Relaxed structures from a DFT study of interstitial H in amorphous In-Ga-Zn oxide (In:Ga:Zn = 1:2:1)

They can include metastable forms and reference structures, such as a clean host or a free molecule. Learned potentials proposed many of the starting structures, and made any amorphous part.

A periodic cell (Ga36HIn18O99Zn18, charge +1), relaxed in r2SCAN:
172
Lattice="13.0268 0 0 0 13.0268 0 0 0 13.0268" pbc="T T T"
Ga 3.378 8.255 0.029
O 8.496 12.919 0.137
O 12.845 3.835 0.188
Ga 1.431 2.921 0.398
Ga 10.393 8.073 0.365
O 8.126 5.401 0.518
O 6.971 2.54 0.606
O 4.829 9.157 0.596
O 10.206 9.937 0.643
Ga 8.583 1.589 0.671
O 12.377 8.482 0.726
Ga 11.983 10.35 0.728
Ga 11.278 3.131 0.926
Ga 12.992 0.491 0.961
O 0.27 11.691 0.95
Zn 8.791 11.236 1.05
Ga 1.451 5.997 1.152
O 1.576 1.368 1.396
O 2.267 4.341 1.396
O 4.22 2.377 1.5
O 2.91 7.125 1.498
O 7.355 9.925 1.622
O 11.719 1.581 1.827
Ga 9.122 5.567 2.01
O 9.708 7.352 1.999
O 10.611 4.473 2.084
Zn 5.667 8.99 2.337
Ga 3.766 4.005 2.405
O 5.531 4.529 2.423
O 0.237 6.272 2.447
In 3.4 0.534 2.455
O 8.526 1.737 2.54
In 6.394 2.341 2.642
O 6.916 7.483 2.58
Ga 8.383 8.612 2.589
O 9.692 11.931 2.746
Zn 12.691 8.182 2.754
O 12.01 10.145 2.765
O 2.943 11.578 2.763
O 5.542 0.368 2.905
In 0.895 11.125 3.039
Ga 2.728 7.87 3.176
O 1.359 9.051 3.247
Ga 6.46 5.875 3.279
O 4.249 8.764 3.54
Ga 9.165 0.41 3.607
Zn 12.49 1.777 3.564
O 8.171 5.147 3.613
In 11.801 5.313 3.572
O 0.166 0.015 3.719
Ga 10.491 10.565 3.721
O 9.2 9.333 4.035
H 11.446 0.012 4.164
O 12.61 3.512 4.23
O 3.228 3.974 4.206
O 3.073 1.085 4.402
Ga 6.054 12.552 4.45
O 10.797 0.598 4.637
O 2.372 6.785 4.638
O 12.062 7.165 4.568
In 3.475 10.367 4.559
O 6.102 2.708 4.69
O 7.8 0.151 4.81
O 5.574 6.319 4.781
O 5.526 10.859 4.804
Zn 1.43 3.796 4.959
Zn 3.821 5.585 5.15
Zn 4.255 2.381 5.162
O 1.624 11.123 5.173
In 1.458 0.222 5.419
Ga 8.641 4.578 5.376
O 10.462 5.055 5.445
O 11.175 11.004 5.431
Ga 0.72 6.998 5.463
O 8.673 2.78 5.687
Ga 7.16 1.654 5.846
O 5.625 0.375 6.091
O 1.045 2.24 6.07
Zn 11.841 3.621 6.091
O 0.607 5.236 6.103
Zn 10.819 6.954 6.09
O 3.742 9.175 6.425
Ga 6.157 6.446 6.512
O 0.493 8.425 6.538
Ga 11.232 12.968 6.453
In 5.976 9.886 6.617
In 0.207 10.451 6.647
O 7.609 5.348 6.759
In 9.832 10.168 6.818
O 9.491 8.145 6.855
O 12.977 12.569 6.888
O 11.225 1.78 7.037
O 4.443 5.76 7.048
O 7.803 10.833 7.021
O 4.035 2.377 7.126
O 2.651 0.186 7.341
Zn 3.296 7.368 7.3
O 6.311 8.011 7.431
Ga 4.465 0.514 7.469
Ga 2.159 2.168 7.526
Zn 9.372 2.303 7.461
O 9.995 12.227 7.605
O 7.708 1.174 7.662
Ga 8.177 12.411 7.926
O 12.272 3.968 8.016
Ga 0.831 5.045 8.053
O 11.403 6.744 8.121
O 11.73 9.799 8.093
Ga 3.353 9.897 8.147
O 2.252 3.86 8.23
O 1.646 6.713 8.15
O 4.911 10.912 8.164
Zn 4.305 4.181 8.287
O 1.685 10.564 8.298
Zn 12.977 8.027 8.421
Ga 12.299 2.172 8.55
Ga 9.863 7.742 8.614
O 9.263 3.699 8.726
O 6.02 3.467 8.945
Zn 10.764 5.024 8.86
O 0.981 1.634 8.952
In 7.511 4.924 9.002
In 1.418 12.54 8.958
O 3.689 8.303 9.085
O 4.882 0.426 9.235
Zn 5.637 7.952 9.35
O 8.962 6.439 9.506
O 7.585 12.169 9.643
O 9.707 9.254 9.715
Zn 6.026 11.016 9.734
In 6.492 1.654 9.784
O 11.198 1.748 9.933
O 12.72 12.186 9.943
O 3.577 5.05 10.022
In 11.416 10.566 10.029
O 0.756 5.044 10.091
O 6.194 6.251 10.061
In 2.245 6.851 10.21
Zn 2.148 3.691 10.296
O 0.409 7.959 10.336
O 6.575 9.215 10.505
In 9.618 2.878 10.753
O 10.79 4.623 10.785
O 8.189 1.368 10.897
O 2.43 12.38 10.869
Ga 11.764 0.336 10.976
Ga 8.38 9.199 10.985
O 10.346 12.162 11.02
Ga 4.168 12.941 10.958
Ga 4.857 5.67 11.145
O 7.957 4.271 11.152
Ga 8.546 12.527 11.292
O 5.191 11.53 11.445
O 5.032 1.426 11.598
In 9.193 5.994 11.605
In 12.495 5.362 11.69
O 3.791 7.091 11.704
O 12.554 10.194 11.828
Zn 1.361 11.126 11.896
O 2.589 2.898 12
O 8.109 10.758 11.962
Ga 0.381 8.418 12.139
O 12.711 1.052 12.306
O 8.796 7.962 12.25
O 5.253 4.367 12.42
O 1.034 6.552 12.489
O 10.998 6.559 12.526
O 1.991 9.329 12.507
Ga 4.346 2.725 12.637
In 6.22 10.172 12.607
Ga 7.069 4.138 12.774
O 9.863 2.662 12.901

A periodic cell (Ga36HIn18O99Zn18, charge +1), relaxed in HSE06:
172
Lattice="13.0268 0 0 0 13.0268 0 0 0 13.0268" pbc="T T T"
Ga 3.376 8.248 0.021
O 8.513 12.918 0.118
O 12.844 3.833 0.189
Ga 10.393 8.079 0.348
Ga 1.432 2.929 0.412
O 8.149 5.381 0.511
O 6.977 2.54 0.607
O 4.832 9.15 0.563
O 10.219 9.937 0.619
Ga 8.583 1.58 0.668
O 12.38 8.481 0.738
Ga 11.991 10.343 0.742
Ga 11.278 3.13 0.926
Ga 12.987 0.495 0.96
Zn 8.796 11.228 1.039
O 0.225 11.704 1.003
Ga 1.453 6.001 1.166
O 1.573 1.368 1.394
O 2.269 4.346 1.407
O 4.213 2.373 1.495
O 2.897 7.143 1.504
O 7.348 9.914 1.597
O 11.729 1.594 1.833
Ga 9.126 5.566 2.01
O 9.7 7.347 1.968
O 10.626 4.488 2.079
Zn 5.651 8.963 2.308
Ga 3.769 3.995 2.408
O 5.528 4.522 2.418
In 3.379 0.532 2.463
O 8.51 1.703 2.533
O 0.241 6.266 2.459
In 6.385 2.312 2.626
O 6.906 7.467 2.555
Ga 8.369 8.599 2.558
Zn 12.691 8.183 2.764
O 11.996 10.134 2.784
O 2.913 11.592 2.787
O 9.67 11.903 2.757
O 5.515 0.36 2.899
In 0.87 11.134 3.061
Ga 2.715 7.89 3.179
Ga 6.461 5.864 3.267
O 1.35 9.067 3.254
O 4.232 8.79 3.525
Ga 9.149 0.382 3.605
Zn 12.466 1.772 3.581
O 8.176 5.159 3.611
In 11.81 5.308 3.574
Ga 10.471 10.538 3.732
O 0.156 0.017 3.761
O 9.184 9.301 4.004
H 11.437 0.002 4.172
O 12.602 3.515 4.24
O 3.229 3.98 4.203
O 3.06 1.088 4.399
Ga 6.027 12.565 4.454
O 10.779 0.577 4.636
O 2.37 6.807 4.644
O 12.07 7.142 4.578
In 3.465 10.373 4.565
O 6.098 2.689 4.659
O 7.776 0.151 4.799
O 5.586 6.315 4.77
O 5.498 10.883 4.835
Zn 1.427 3.789 4.96
Zn 3.824 5.6 5.13
Zn 4.253 2.379 5.158
O 1.622 11.122 5.189
In 1.463 0.217 5.429
Ga 8.638 4.592 5.377
O 10.455 5.063 5.447
O 11.152 10.985 5.439
Ga 0.722 6.995 5.479
O 8.653 2.8 5.692
Ga 7.159 1.657 5.831
O 5.606 0.404 6.083
O 1.053 2.232 6.067
Zn 11.836 3.645 6.1
O 0.622 5.233 6.114
Zn 10.819 6.961 6.098
O 3.737 9.187 6.427
Ga 6.157 6.452 6.5
O 0.463 8.422 6.545
Ga 11.233 12.968 6.452
In 5.983 9.901 6.621
In 0.216 10.446 6.663
O 7.607 5.36 6.76
O 9.513 8.166 6.88
In 9.845 10.181 6.854
O 12.972 12.556 6.887
O 11.218 1.783 7.032
O 4.446 5.766 7.031
O 7.812 10.838 7.017
O 4.022 2.397 7.125
O 2.66 0.201 7.35
Zn 3.308 7.374 7.302
O 6.299 8.022 7.406
Ga 4.467 0.553 7.473
Ga 2.146 2.169 7.53
Zn 9.358 2.308 7.459
O 7.707 1.167 7.641
O 9.995 12.236 7.6
Ga 8.179 12.416 7.921
O 12.275 3.971 8.025
Ga 0.839 5.042 8.063
O 1.651 6.709 8.148
O 11.402 6.744 8.14
O 11.739 9.822 8.119
Ga 3.365 9.898 8.146
O 4.932 10.884 8.182
O 2.242 3.844 8.261
Zn 4.305 4.193 8.28
O 1.702 10.577 8.291
Zn 12.976 8.02 8.435
Ga 12.284 2.174 8.543
Ga 9.872 7.741 8.631
O 9.265 3.695 8.738
O 0.954 1.612 8.928
O 6.032 3.476 8.943
Zn 10.768 5.022 8.886
In 1.412 12.542 8.942
In 7.522 4.924 9.006
O 3.695 8.303 9.084
O 4.922 0.426 9.224
Zn 5.653 7.957 9.34
O 8.973 6.429 9.51
O 7.619 12.148 9.637
O 9.726 9.24 9.743
Zn 6.052 11.017 9.745
In 6.487 1.681 9.797
O 11.199 1.743 9.934
O 3.584 5.063 10.013
O 6.192 6.245 10.046
O 12.764 12.16 9.996
O 0.755 5.063 10.101
In 11.426 10.563 10.053
In 2.256 6.865 10.196
Zn 2.154 3.722 10.318
O 0.45 7.973 10.342
O 6.585 9.211 10.513
In 9.621 2.872 10.758
O 10.794 4.608 10.812
O 2.46 12.367 10.826
O 8.189 1.367 10.873
Ga 4.188 12.94 10.939
Ga 11.778 0.335 10.971
Ga 8.386 9.196 10.997
O 10.359 12.165 11.001
Ga 4.862 5.672 11.137
O 7.967 4.273 11.154
Ga 8.559 12.523 11.279
O 5.216 11.548 11.454
O 5.015 1.444 11.575
In 9.201 5.994 11.604
In 12.499 5.356 11.697
O 3.78 7.074 11.705
O 12.563 10.178 11.837
Zn 1.377 11.081 11.799
O 2.587 2.914 12.016
O 8.107 10.757 11.959
Ga 0.381 8.402 12.152
O 12.693 1.057 12.314
O 8.783 7.949 12.253
O 5.264 4.363 12.405
O 11.02 6.622 12.438
O 1.019 6.544 12.509
O 1.995 9.318 12.492
Ga 4.344 2.73 12.638
In 6.223 10.174 12.6
Ga 7.077 4.135 12.771
O 9.863 2.653 12.907

A periodic cell (Ga36HIn18O99Zn18, charge +1), relaxed in r2SCAN:
172
Lattice="13.0268 0 0 0 13.0268 0 0 0 13.0268" pbc="T T T"
Ga 3.393 8.215 0.035
Ga 1.262 2.631 0.13
O 12.846 3.843 0.147
O 8.471 12.968 0.121
Ga 10.383 8.085 0.397
O 8.095 5.466 0.544
O 7.039 2.576 0.595
O 4.867 9.113 0.586
Ga 8.638 1.613 0.711
O 12.382 8.463 0.724
O 10.226 9.954 0.684
Ga 12.013 10.348 0.697
O 0.325 11.673 0.928
Ga 11.31 3.174 0.968
Zn 8.807 11.278 1.024
Ga 1.465 5.851 1.13
O 2.286 4.211 1.262
Ga 0.085 0.468 1.36
O 1.764 1.321 1.383
O 4.32 2.351 1.458
O 2.921 7.041 1.471
O 7.373 9.965 1.673
O 11.751 1.655 1.902
Ga 9.121 5.62 2.022
O 10.601 4.513 2.101
O 9.692 7.422 2.067
In 3.518 0.432 2.265
Ga 3.735 3.974 2.333
Zn 5.669 9.009 2.349
O 5.494 4.548 2.41
O 0.282 6.178 2.466
O 8.526 1.742 2.568
In 6.397 2.345 2.595
O 6.935 7.546 2.718
Zn 12.72 8.109 2.709
Ga 8.391 8.685 2.668
O 12.065 10.122 2.727
O 9.733 12.009 2.688
O 3.003 11.543 2.786
O 5.558 0.335 2.878
In 0.948 11.051 2.993
Ga 2.746 7.785 3.139
O 1.388 8.987 3.236
Ga 6.439 5.882 3.271
O 0.323 0.07 3.45
O 4.242 8.712 3.531
O 8.15 5.158 3.611
In 11.812 5.263 3.617
Ga 10.6 10.699 3.632
Ga 9.213 0.442 3.66
Zn 12.065 1.591 3.796
H 2.416 1.881 3.993
O 9.219 9.525 4.101
O 3.037 1.178 4.237
O 3.164 3.895 4.165
O 12.477 3.422 4.33
Ga 6.061 12.496 4.419
O 12.057 7.16 4.542
O 6.13 2.709 4.642
O 2.376 6.746 4.623
In 3.431 10.287 4.561
O 7.776 0.111 4.792
O 10.649 0.736 4.778
O 5.53 6.25 4.78
O 5.476 10.827 4.779
Zn 1.304 3.846 4.956
Zn 3.78 5.51 5.136
O 1.575 11.1 5.143
Zn 4.332 2.44 5.205
In 1.357 0.143 5.391
Ga 8.593 4.6 5.38
Ga 0.723 7.029 5.429
O 11.219 10.98 5.386
O 10.412 5.069 5.477
O 8.623 2.811 5.736
Ga 7.161 1.622 5.809
O 1.153 2.169 5.944
O 5.514 0.418 5.976
Zn 11.65 3.557 6.137
O 0.588 5.279 6.09
Zn 10.852 6.946 6.112
In 9.515 10.152 6.317
O 3.7 9.18 6.445
Ga 11.153 12.952 6.38
Ga 6.102 6.441 6.506
O 0.557 8.442 6.518
In 5.856 9.864 6.618
In 0.114 10.438 6.67
O 7.577 5.38 6.764
O 9.536 8.19 6.84
O 7.646 10.873 6.916
O 12.916 12.572 6.854
O 4.393 5.753 7.036
O 4.051 2.359 7.13
O 11.175 1.734 7.185
O 2.649 0.168 7.282
Zn 3.259 7.359 7.317
O 6.27 8.007 7.423
Ga 4.47 0.469 7.461
Ga 2.166 2.161 7.47
Zn 9.308 2.287 7.494
O 9.942 12.074 7.47
O 7.662 1.116 7.633
Ga 8.185 12.361 7.917
O 12.252 3.962 7.995
Ga 0.797 5.056 8.031
O 2.235 3.873 8.142
O 11.429 6.775 8.097
O 1.624 6.715 8.18
Ga 3.316 9.9 8.188
O 4.873 10.928 8.194
Zn 4.302 4.186 8.278
O 11.889 9.736 8.251
O 1.668 10.602 8.293
Zn 13.023 8.063 8.456
Ga 12.292 2.188 8.625
Ga 9.958 7.883 8.611
O 9.269 3.712 8.738
Zn 10.747 5.083 8.838
O 1.009 1.648 8.909
O 6.044 3.524 8.916
In 7.546 4.99 8.991
In 1.445 12.557 8.972
O 3.679 8.303 9.092
O 4.938 0.423 9.215
Zn 5.632 7.977 9.367
O 9.004 6.535 9.47
O 7.696 12.06 9.645
Zn 6.051 11.033 9.736
In 6.495 1.725 9.773
O 9.764 9.322 9.776
O 3.573 5.013 10.011
In 11.45 10.678 10.044
O 0.74 4.997 10.078
O 6.197 6.27 10.053
O 12.814 12.286 10.105
O 11.383 1.879 10.167
Zn 2.132 3.646 10.216
In 2.225 6.793 10.239
O 0.403 7.881 10.39
O 6.596 9.231 10.518
O 8.241 1.372 10.78
In 9.643 2.92 10.777
O 10.775 4.703 10.758
O 2.488 12.377 10.868
Ga 4.215 12.959 10.95
Ga 8.411 9.24 10.991
Ga 4.862 5.657 11.119
O 10.454 12.286 11.143
Ga 11.923 0.446 11.199
O 7.97 4.313 11.163
Ga 8.606 12.562 11.29
O 5.247 11.562 11.462
O 5.066 1.462 11.567
In 9.191 6.048 11.587
In 12.48 5.401 11.684
O 3.799 7.074 11.685
O 12.583 10.186 11.834
O 2.576 2.788 11.883
Zn 1.369 11.168 11.941
O 8.144 10.785 11.994
Ga 0.417 8.412 12.161
O 8.802 7.998 12.267
O 5.253 4.365 12.4
O 1.043 6.525 12.507
O 2.02 9.328 12.539
O 12.963 1.102 12.561
Ga 4.31 2.743 12.602
O 10.956 6.513 12.635
In 6.246 10.169 12.609
Ga 7.074 4.181 12.786
O 9.924 2.652 12.912

A periodic cell (Ga36HIn18O99Zn18, charge +1), relaxed in HSE06:
172
Lattice="13.0268 0 0 0 13.0268 0 0 0 13.0268" pbc="T T T"
Ga 3.389 8.216 0.028
Ga 1.261 2.635 0.14
O 8.495 12.966 0.096
O 12.84 3.836 0.151
Ga 10.382 8.082 0.394
O 8.107 5.452 0.547
O 7.037 2.576 0.593
O 4.872 9.109 0.553
Ga 8.63 1.606 0.699
O 12.38 8.456 0.738
O 10.232 9.946 0.681
Ga 12.017 10.335 0.711
O 0.299 11.679 0.947
Ga 11.305 3.17 0.97
Zn 8.808 11.271 1.012
Ga 1.471 5.858 1.144
Ga 0.081 0.47 1.35
O 2.288 4.219 1.274
O 1.76 1.317 1.378
O 4.314 2.347 1.453
O 2.912 7.063 1.477
O 7.368 9.954 1.653
O 11.759 1.657 1.9
Ga 9.122 5.618 2.027
O 10.61 4.522 2.102
O 9.68 7.419 2.054
In 3.496 0.434 2.278
Ga 3.738 3.967 2.336
Zn 5.655 8.985 2.32
O 5.49 4.546 2.406
O 0.289 6.17 2.479
O 8.508 1.715 2.552
In 6.389 2.319 2.58
O 6.925 7.536 2.704
Zn 12.727 8.108 2.718
Ga 8.377 8.677 2.651
O 12.061 10.125 2.735
O 9.714 11.99 2.693
O 2.981 11.556 2.797
O 5.531 0.33 2.874
In 0.935 11.064 3.005
Ga 2.734 7.808 3.141
O 1.381 9.007 3.234
Ga 6.439 5.874 3.264
O 0.334 0.079 3.469
O 4.227 8.742 3.519
O 8.153 5.171 3.615
In 11.818 5.26 3.617
Ga 10.587 10.682 3.628
Ga 9.2 0.426 3.651
Zn 12.063 1.589 3.795
H 2.415 1.879 4.026
O 9.204 9.511 4.086
O 3.037 1.176 4.243
O 3.168 3.898 4.164
O 12.471 3.429 4.337
Ga 6.036 12.514 4.425
O 6.131 2.692 4.613
O 2.374 6.769 4.626
O 12.065 7.138 4.55
In 3.423 10.299 4.565
O 7.756 0.115 4.775
O 10.635 0.729 4.762
O 5.541 6.249 4.774
O 5.444 10.857 4.81
Zn 1.302 3.842 4.957
Zn 3.781 5.529 5.117
Zn 4.337 2.441 5.199
O 1.575 11.102 5.151
In 1.355 0.136 5.402
Ga 8.591 4.614 5.386
Ga 0.725 7.025 5.445
O 11.194 10.961 5.38
O 10.406 5.077 5.48
O 8.607 2.83 5.742
Ga 7.166 1.626 5.794
O 1.169 2.16 5.934
O 5.507 0.444 5.978
Zn 11.639 3.57 6.14
O 0.612 5.276 6.102
Zn 10.854 6.952 6.121
In 9.489 10.153 6.292
O 3.697 9.192 6.448
Ga 11.14 12.946 6.36
Ga 6.102 6.442 6.5
O 0.527 8.442 6.52
In 5.844 9.874 6.622
In 0.118 10.438 6.685
O 7.574 5.388 6.771
O 12.899 12.56 6.828
O 9.554 8.213 6.854
O 7.636 10.874 6.899
O 4.395 5.755 7.022
O 4.037 2.384 7.126
O 11.162 1.737 7.171
O 2.658 0.184 7.298
Zn 3.269 7.361 7.324
O 6.258 8.014 7.401
O 9.926 12.071 7.435
Ga 4.472 0.518 7.464
Ga 2.15 2.157 7.474
Zn 9.292 2.29 7.497
O 7.664 1.108 7.612
Ga 8.182 12.36 7.9
O 12.254 3.962 8
Ga 0.805 5.049 8.043
O 11.42 6.779 8.111
O 2.221 3.848 8.182
O 1.625 6.71 8.179
Ga 3.325 9.899 8.192
O 4.893 10.892 8.222
Zn 4.303 4.195 8.274
O 11.927 9.759 8.286
O 1.69 10.624 8.28
Zn 13.019 8.062 8.47
Ga 12.271 2.183 8.61
Ga 9.952 7.879 8.62
O 9.267 3.709 8.751
O 0.972 1.612 8.877
O 6.054 3.527 8.922
Zn 10.752 5.081 8.859
In 7.552 4.987 8.999
In 1.457 12.556 8.983
O 3.682 8.3 9.092
O 4.972 0.424 9.204
Zn 5.647 7.979 9.357
O 9.009 6.524 9.477
O 7.729 12.044 9.631
Zn 6.081 11.029 9.747
In 6.493 1.744 9.788
O 9.786 9.304 9.796
O 3.579 5.031 10.003
O 6.193 6.264 10.042
O 0.737 5.017 10.091
In 11.468 10.666 10.07
O 11.374 1.859 10.155
Zn 2.139 3.683 10.244
In 2.233 6.807 10.226
O 12.872 12.249 10.176
O 0.442 7.897 10.401
O 6.612 9.223 10.526
O 8.242 1.372 10.761
In 9.647 2.915 10.78
O 10.782 4.687 10.777
O 2.523 12.37 10.85
Ga 4.241 12.956 10.937
Ga 8.424 9.234 10.999
Ga 4.863 5.664 11.117
O 10.47 12.286 11.112
Ga 11.939 0.443 11.191
O 7.982 4.316 11.171
Ga 8.623 12.556 11.27
O 5.055 1.478 11.548
O 5.282 11.581 11.471
In 9.201 6.043 11.587
In 12.484 5.391 11.698
O 3.784 7.063 11.689
O 2.575 2.803 11.899
O 12.576 10.162 11.852
Zn 1.361 11.155 11.9
O 8.147 10.781 11.987
Ga 0.421 8.4 12.178
O 8.806 7.985 12.264
O 5.26 4.364 12.387
O 1.027 6.52 12.528
O 2.019 9.327 12.537
O 12.957 1.111 12.561
Ga 4.311 2.747 12.603
O 10.966 6.534 12.6
In 6.254 10.168 12.6
Ga 7.077 4.182 12.787
O 9.922 2.648 12.916

A periodic cell (Ga36HIn18O99Zn18, charge +1), relaxed in r2SCAN:
172
Lattice="13.0268 0 0 0 13.0268 0 0 0 13.0268" pbc="T T T"
Ga 3.292 8.258 0.015
Ga 1.304 2.646 0.117
O 12.862 3.835 0.124
O 8.521 12.946 0.152
Ga 10.364 8.134 0.338
O 8.168 5.386 0.465
O 4.779 9.146 0.52
O 7.037 2.574 0.61
Ga 8.627 1.607 0.719
Ga 11.926 10.389 0.717
O 10.151 9.957 0.799
O 0.334 11.633 0.824
Ga 11.336 3.115 0.927
O 12.327 8.54 0.932
Ga 1.496 5.844 1.12
Zn 8.712 11.274 1.096
O 2.347 4.222 1.177
Ga 0.143 0.456 1.315
O 1.796 1.324 1.345
O 4.33 2.346 1.465
O 2.86 7.108 1.5
O 7.29 9.898 1.564
O 11.752 1.592 1.857
O 9.678 7.313 1.909
O 10.631 4.48 2.042
Ga 9.115 5.535 1.995
Ga 3.735 3.95 2.328
Zn 5.588 8.945 2.265
In 3.508 0.509 2.413
O 5.501 4.515 2.416
O 0.334 6.015 2.497
O 6.853 7.45 2.484
Ga 8.334 8.564 2.473
O 8.542 1.775 2.579
In 6.406 2.366 2.635
Zn 12.696 7.871 2.692
O 3.126 11.513 2.716
O 11.891 10.745 2.828
O 5.614 0.359 2.908
In 1.121 11.008 2.884
O 9.413 11.909 2.871
H 11.932 11.717 2.98
Ga 6.428 5.865 3.247
Ga 2.665 7.861 3.174
O 1.199 8.962 3.18
O 0.317 13.012 3.323
O 4.173 8.789 3.49
O 8.155 5.159 3.596
In 11.796 5.176 3.62
Ga 9.164 0.48 3.713
Zn 12.091 1.551 3.745
Ga 10.232 10.589 3.855
O 9.164 9.165 3.958
O 3.161 3.955 4.135
O 12.504 3.356 4.288
O 3.122 1 4.374
O 12.058 7.106 4.485
Ga 6.096 12.565 4.471
In 3.579 10.4 4.603
O 10.688 0.693 4.723
O 6.06 2.73 4.69
O 5.546 6.332 4.747
O 2.376 6.86 4.713
O 5.615 10.848 4.823
O 7.786 0.204 4.896
Zn 1.355 3.72 4.874
Zn 4.219 2.362 5.142
Zn 3.797 5.543 5.086
O 1.642 11.099 5.069
In 1.442 0.2 5.298
Ga 8.621 4.619 5.378
O 10.443 5.077 5.466
Ga 0.689 6.977 5.483
O 11.042 10.966 5.487
O 8.616 2.835 5.722
Ga 7.11 1.7 5.877
O 1.072 2.175 6.016
Zn 10.815 7.011 6.041
O 5.599 0.383 6.095
Zn 11.784 3.572 6.134
O 0.574 5.197 6.05
O 3.756 9.2 6.417
Ga 11.176 12.975 6.353
Ga 6.126 6.45 6.481
O 0.28 8.42 6.5
In 0.227 10.466 6.601
In 6.057 9.906 6.651
O 12.95 12.562 6.729
O 7.599 5.393 6.759
O 9.54 8.192 6.871
O 4.418 5.748 6.994
O 11.218 1.779 7.114
O 4.017 2.37 7.115
In 9.893 10.214 7.069
O 7.854 10.877 7.055
Zn 3.303 7.374 7.225
O 2.653 0.15 7.332
O 6.304 8.007 7.417
Ga 4.459 0.511 7.481
Ga 2.141 2.12 7.498
Zn 9.362 2.322 7.452
O 7.685 1.213 7.695
O 10.045 12.307 7.688
Ga 8.211 12.471 7.944
O 12.284 3.964 8.039
Ga 0.831 5.049 8.008
O 1.624 6.736 8.05
O 11.411 6.747 8.143
Ga 3.383 9.904 8.142
O 2.218 3.826 8.201
Zn 4.296 4.173 8.233
O 11.817 9.925 8.187
O 1.702 10.569 8.248
O 4.948 10.899 8.184
Zn 12.954 8.066 8.447
Ga 12.299 2.165 8.592
Ga 9.867 7.723 8.62
O 9.296 3.705 8.743
O 0.969 1.557 8.917
O 6.026 3.498 8.895
Zn 10.785 5.027 8.875
In 7.517 4.942 9.004
O 3.698 8.29 9.044
In 1.489 12.509 9.016
O 4.963 0.417 9.225
Zn 5.653 7.962 9.343
O 8.938 6.464 9.515
O 9.7 9.311 9.642
Zn 6.084 11.071 9.739
O 7.709 12.121 9.662
In 6.521 1.715 9.78
O 3.594 5.091 9.947
O 11.387 1.809 10.125
O 0.783 5.094 10.063
O 6.2 6.274 10.083
In 2.255 6.893 10.129
In 11.424 10.654 10.105
Zn 2.183 3.737 10.242
O 0.471 8.001 10.327
O 12.982 12.11 10.357
O 6.585 9.239 10.488
In 9.653 2.876 10.77
O 10.773 4.659 10.826
O 8.233 1.37 10.853
Ga 8.395 9.236 10.944
O 2.558 12.351 10.864
Ga 4.259 12.972 10.968
O 7.972 4.272 11.121
Ga 4.835 5.694 11.13
O 10.482 12.292 11.127
Ga 11.972 0.424 11.192
Ga 8.618 12.553 11.316
O 5.32 11.598 11.473
O 5.097 1.483 11.572
In 9.207 6.038 11.601
In 12.508 5.385 11.66
O 3.719 7.079 11.698
O 2.601 2.797 11.852
O 12.319 9.995 11.887
Zn 1.308 11.197 11.922
O 8.174 10.772 11.96
O 8.754 8.003 12.241
Ga 0.298 8.376 12.173
O 11.094 6.834 12.273
O 5.247 4.376 12.387
O 12.99 1.121 12.539
O 1.888 9.354 12.536
Ga 4.322 2.741 12.615
O 0.961 6.58 12.555
In 6.246 10.145 12.589
Ga 7.07 4.14 12.729
O 9.932 2.613 12.899
